Relaxed structures: Pm-3m NbIr3(110) on Pm-3m TiIr3(110)

1 cell of NbIr3(110) on 1 of TiIr3(110), with [001] along [001]; the film is strained by −1.2% and −1.2% in the plane and +0.8% along its normal. The learned potential PET-MAD placed the film on the substrate, for up to three pairs of terminations. DFT then relaxed up to 6 Å on each side of the interface, with the rest of the substrate held and the rest of the film rigid, and the same atoms of each slab alone.

The interface (30 Ir, 5 Nb and 5 Ti atoms), relaxed in r2SCAN+rVV10:
40
Lattice="3.8408 0 0 0 5.4317 0 0 0 40.32" pbc="T T F"
Ti 0.002 2.717 7.323
Ir 0.002 5.429 7.274
Ir 1.921 1.354 8.454
Ir 1.922 4.074 8.452
Ir 0.001 2.715 9.848
Ti 3.839 0.001 9.875
Ir 1.921 1.36 11.213
Ir 1.921 4.071 11.215
Ir 0 0 12.573
Ti 0 2.716 12.573
Ir 1.92 1.358 13.931
Ir 1.92 4.074 13.931
Ti 3.84 0.001 15.276
Ir 0 2.716 15.282
Ir 1.92 1.363 16.649
Ir 1.92 4.07 16.65
Ir 3.84 0 18.013
Ti 3.84 2.717 17.965
Ir 1.92 1.36 19.373
Ir 1.92 4.072 19.373
Nb 3.84 0.001 20.711
Ir 3.84 2.716 20.754
Ir 1.92 1.361 22.134
Ir 1.919 4.071 22.135
Ir 3.84 0 23.518
Nb 3.84 2.717 23.491
Ir 1.919 1.357 24.898
Ir 1.919 4.076 24.898
Nb 3.84 0 26.279
Ir 3.84 2.717 26.279
Ir 1.92 1.359 27.663
Ir 1.919 4.074 27.667
Ir 3.84 0.002 29.031
Nb 3.84 2.718 29.064
Ir 1.921 1.353 30.41
Ir 1.919 4.078 30.408
Ir 0.002 2.718 31.764
Nb 0.001 0.004 31.89
Ir 1.921 1.352 33.061
Ir 1.923 4.084 33.062

The slab of Pm-3m TiIr3(110) alone (15 Ir and 5 Ti atoms), relaxed in r2SCAN+rVV10:
20
Lattice="3.8408 0 0 0 5.4317 0 0 0 25.6" pbc="T T F"
Ir 0.002 5.429 6.813
Ti 0.002 2.717 6.863
Ir 1.921 1.354 7.994
Ir 1.922 4.074 7.991
Ti 3.839 0.001 9.414
Ir 0.001 2.715 9.387
Ir 1.921 1.36 10.752
Ir 1.921 4.071 10.754
Ir 0 0 12.112
Ti 0 2.716 12.112
Ir 1.92 1.358 13.47
Ir 1.92 4.074 13.47
Ti 0 0 14.794
Ir 0 2.716 14.81
Ir 1.92 1.351 16.182
Ir 1.92 4.08 16.182
Ir 0 0 17.521
Ti 0 2.716 17.511
Ir 1.92 1.408 18.785
Ir 1.92 4.023 18.785

The strained slab of Pm-3m NbIr3(110) alone (15 Ir and 5 Nb atoms), relaxed in r2SCAN+rVV10:
20
Lattice="3.8408 0 0 0 5.4317 0 0 0 25.6" pbc="T T F"
Nb 3.838 0.002 6.718
Ir 3.838 2.717 6.698
Ir 1.918 1.353 7.858
Ir 1.918 4.082 7.858
Ir 3.838 0.002 9.312
Nb 3.838 2.718 9.364
Ir 1.918 1.355 10.722
Ir 1.918 4.08 10.722
Nb 3.838 0.001 12.118
Ir 3.838 2.718 12.118
Ir 1.918 1.36 13.501
Ir 1.918 4.075 13.506
Ir 3.838 0.003 14.869
Nb 3.839 2.719 14.902
Ir 1.919 1.354 16.248
Ir 1.918 4.079 16.247
Ir 0.001 2.719 17.602
Nb 3.84 0.005 17.729
Ir 1.92 1.353 18.899
Ir 1.921 4.085 18.9

The interface (30 Ir, 5 Nb and 5 Ti atoms), relaxed in r2SCAN+rVV10:
40
Lattice="3.8408 0 0 0 5.4317 0 0 0 40.32" pbc="T T F"
Ir 1.921 1.322 7.265
Ir 1.924 4.118 7.267
Ti 0.004 0.007 8.508
Ir 0.002 2.719 8.494
Ir 1.922 1.353 9.871
Ir 1.919 4.079 9.873
Ir 0.002 0 11.235
Ti 0 2.719 11.213
Ir 1.92 1.358 12.58
Ir 1.92 4.074 12.58
Ti 0 0 13.938
Ir 0 2.716 13.938
Ir 1.92 1.362 15.294
Ir 1.92 4.069 15.294
Ti 3.84 2.716 16.638
Ir 3.84 0 16.654
Ir 1.92 1.347 18.015
Ir 1.92 4.085 18.015
Ti 3.84 0 19.331
Ir 3.84 2.715 19.374
Ir 1.919 1.354 20.74
Ir 1.92 4.077 20.74
Ir 3.84 0 22.129
Nb 3.84 2.716 22.066
Ir 1.919 1.356 23.514
Ir 1.919 4.075 23.514
Nb 3.84 5.431 24.849
Ir 3.84 2.715 24.905
Ir 1.92 1.357 26.264
Ir 1.919 4.072 26.269
Nb 3.84 2.714 27.652
Ir 3.84 5.431 27.652
Ir 1.919 1.36 29.035
Ir 1.92 4.067 29.032
Ir 3.838 2.713 30.446
Nb 0 5.431 30.415
Ir 1.919 1.364 31.868
Ir 1.919 4.062 31.869
Ir 0 5.426 33.043
Nb 0.001 2.717 33.067

The slab of Pm-3m TiIr3(110) alone (15 Ir and 5 Ti atoms), relaxed in r2SCAN+rVV10:
20
Lattice="3.8408 0 0 0 5.4317 0 0 0 25.6" pbc="T T F"
Ir 1.921 1.322 6.812
Ir 1.924 4.118 6.814
Ir 0.002 2.719 8.041
Ti 0.004 0.007 8.055
Ir 1.922 1.353 9.418
Ir 1.919 4.079 9.42
Ir 0.002 0 10.782
Ti 0 2.719 10.76
Ir 1.92 1.358 12.127
Ir 1.92 4.074 12.127
Ti 0 0 13.486
Ir 0 2.716 13.486
Ir 1.92 1.361 14.848
Ir 1.921 4.071 14.848
Ir 0 0 16.223
Ti 0 2.716 16.157
Ir 1.921 1.372 17.606
Ir 1.92 4.06 17.606
Ti 0 0 18.732
Ir 0 2.716 18.765

The strained slab of Pm-3m NbIr3(110) alone (15 Ir and 5 Nb atoms), relaxed in r2SCAN+rVV10:
20
Lattice="3.8408 0 0 0 5.4317 0 0 0 25.6" pbc="T T F"
Ir 1.917 1.379 6.689
Ir 1.916 4.053 6.689
Nb 3.837 2.716 7.894
Ir 3.837 0 7.971
Ir 1.917 1.353 9.369
Ir 1.916 4.078 9.37
Nb 3.837 0 10.699
Ir 3.837 2.716 10.732
Ir 1.917 1.358 12.096
Ir 1.916 4.073 12.1
Ir 3.837 -0.001 13.484
Nb 3.837 2.715 13.484
Ir 1.917 1.36 14.866
Ir 1.917 4.067 14.863
Nb 3.838 5.431 16.246
Ir 3.836 2.713 16.277
Ir 1.916 1.364 17.699
Ir 1.916 4.062 17.7
Nb 3.839 2.717 18.899
Ir 3.838 5.426 18.874

The interface (30 Ir, 5 Nb and 5 Ti atoms), relaxed in r2SCAN+rVV10:
40
Lattice="3.8408 0 0 0 5.4317 0 0 0 40.32" pbc="T T F"
Ti 0.002 2.717 7.323
Ir 0.002 5.429 7.274
Ir 1.921 1.354 8.455
Ir 1.922 4.074 8.452
Ir 0.001 2.715 9.848
Ti 3.839 0.001 9.875
Ir 1.921 1.36 11.213
Ir 1.921 4.071 11.215
Ir 0 0 12.573
Ti 0 2.716 12.573
Ir 1.92 1.358 13.931
Ir 1.92 4.074 13.931
Ti 0 5.428 15.248
Ir 0 2.714 15.29
Ir 1.92 4.091 16.641
Ir 1.92 1.357 16.65
Ti 0 2.715 17.931
Ir 0 5.427 18.061
Ir 1.92 1.381 19.324
Ir 1.92 4.1 19.384
Ir 3.84 2.685 20.747
Ir 3.84 5.424 20.76
Ir 1.92 1.351 22.12
Nb 1.92 4.056 22.128
Ir 3.84 2.693 23.53
Ir 3.84 5.417 23.528
Nb 1.92 1.344 24.879
Ir 1.92 4.06 24.909
Ir 3.84 2.7 26.278
Ir 3.84 5.415 26.282
Ir 1.92 1.342 27.666
Nb 1.92 4.057 27.666
Ir 3.84 2.702 29.048
Ir 0 5.41 29.046
Nb 1.921 1.341 30.428
Ir 1.918 4.055 30.459
Ir 3.84 2.706 31.881
Ir 3.84 5.404 31.882
Ir 1.921 1.336 33.056
Nb 1.922 4.059 33.081
